Relaxed point defects in Ti6Ta2C7 (Fm-3m)

Each is one defect in a periodic cell, named by the atoms that it adds and removes. Nearby atoms may have rearranged, and its site needn't be the most stable one. Unless it was free, the lattice is the bulk crystal's, which may come from another functional.

One interstitial H atom (C28HTa8Ti24), relaxed in r2SCAN with the lattice free:
61
Lattice="0 8.7286 0 -8.7286 0 0 -8.7286 8.7286 8.7286" pbc="T T T"
Ti -4.36 2.11 0
Ti -8.725 2.248 0
C -6.543 2.18 0
C -2.177 2.18 0
C -8.725 4.362 0
Ti -6.611 4.362 0
Ti -2.11 4.362 0
Ti -8.725 6.476 0
C -6.543 6.543 0
C -2.177 6.543 0
Ti -4.36 6.613 0
Ti -6.473 8.726 0
C -4.36 8.726 0
Ti -2.248 8.726 0
Ti -8.725 4.362 2.103
Ti -4.36 8.726 2.113
C -10.906 4.362 2.183
C -6.543 4.362 2.183
Ta -10.908 6.545 2.181
C -8.725 6.543 2.183
Ta -6.541 6.545 2.181
C -4.36 6.543 2.183
C -10.906 8.726 2.183
C -6.543 8.726 2.183
Ta -10.908 10.907 2.181
C -8.725 10.909 2.183
Ta -6.541 10.907 2.181
C -4.36 10.909 2.183
Ti -4.36 4.362 2.25
Ti -8.725 8.726 2.25
Ti -13.089 6.476 4.364
C -10.906 6.543 4.364
C -6.543 6.543 4.364
Ti -8.725 6.623 4.364
Ti -10.839 8.726 4.364
C -8.725 8.726 4.364
Ti -6.611 8.726 4.364
Ti -8.725 10.829 4.364
C -10.906 10.909 4.364
C -6.543 10.909 4.364
Ti -13.089 10.976 4.364
C -13.089 13.09 4.364
Ti -10.986 13.09 4.364
H -8.725 13.09 4.364
Ti -6.463 13.09 4.364
C -15.272 8.726 6.546
C -10.906 8.726 6.546
Ti -8.725 8.726 6.478
Ta -15.27 10.907 6.548
C -13.089 10.909 6.546
Ta -10.908 10.907 6.548
C -8.725 10.909 6.546
C -15.272 13.09 6.546
Ti -13.089 13.09 6.478
C -10.906 13.09 6.546
Ta -15.27 15.274 6.548
C -13.089 15.272 6.546
Ta -10.908 15.274 6.548
C -8.725 15.272 6.546
Ti -13.089 8.726 6.616
Ti -8.725 13.09 6.626
